Relaxed point defects in Sc3HfN4 (Cmmm)

Each is one defect in a periodic cell, named by the atoms that it adds and removes. Nearby atoms may have rearranged, and its site needn't be the most stable one. Unless it was free, the lattice is the bulk crystal's, which may come from another functional.

One interstitial Ne atom (Hf8N32NeSc24), relaxed in r2SCAN with the lattice free:
65
Lattice="-6.4111 0 -6.4077 6.4111 0 -6.4077 0 -9.0403 6.4077" pbc="T T T"
N 0.015 -2.283 -9.634
Sc -0.014 -0.03 -9.637
N -1.41 -4.424 -8.026
Sc -1.577 -2.271 -8.026
Sc 1.619 -2.259 -8.026
N -4.77 -0.021 -8.026
N -1.636 -0.021 -8.026
N 1.62 -0.007 -8.026
N 0.013 -6.775 -6.436
Hf 0.018 -4.513 -6.436
N -3.203 -2.251 -6.405
N 0.015 -2.283 -6.418
N 3.208 -2.242 -6.432
Hf -3.203 -0.021 -6.435
Sc -0.014 -0.03 -6.415
Hf 3.208 0 -6.404
Sc -3.203 -4.411 -6.267
Sc -1.612 -6.805 -4.812
Sc 1.617 -6.805 -4.833
N -1.581 -4.515 -4.817
N 1.586 -4.515 -4.827
Sc -4.815 -2.251 -4.803
Sc -1.591 -2.251 -4.803
Sc 1.596 -2.251 -4.842
Sc 4.821 -2.251 -4.842
N -4.783 -0.022 -4.833
N -1.623 -0.022 -4.833
N 1.628 -0.022 -4.812
N 4.788 -0.022 -4.812
N 3.208 -6.924 -3.382
Sc 3.208 -4.411 -3.378
N -3.203 -6.825 -3.204
N -0.008 -6.775 -3.209
Hf -6.393 -4.514 -3.209
Sc -3.203 -4.529 -3.193
Hf -0.013 -4.514 -3.209
N -0.009 -2.283 -3.226
N 3.208 -2.251 -3.24
N -3.203 -2.242 -3.213
Hf -3.203 0 -3.241
Sc 0.019 -0.03 -3.23
Hf 3.208 -0.021 -3.21
Sc 1.453 -6.884 -1.618
Sc 4.963 -6.884 -1.618
Sc -4.777 -6.796 -1.618
Sc -1.629 -6.796 -1.618
Ne 3.208 -5.645 -1.619
N -4.817 -4.523 -1.618
N -1.589 -4.523 -1.618
N 1.415 -4.424 -1.618
Sc -1.614 -2.259 -1.618
Sc 1.582 -2.271 -1.618
N -1.614 -0.007 -1.618
N -3.203 -6.825 -0.033
N -0.008 -6.775 -0.028
Sc -3.203 -4.529 -0.044
Hf -0.013 -4.513 -0.028
N -0.009 -2.283 -0.01
Sc 0.019 -0.03 -0.007
N 3.208 -6.924 0.145
Sc -1.612 -6.805 1.575
Sc 1.617 -6.805 1.596
N -1.581 -4.515 1.581
N 1.586 -4.515 1.59
N 0.013 -6.775 3.199
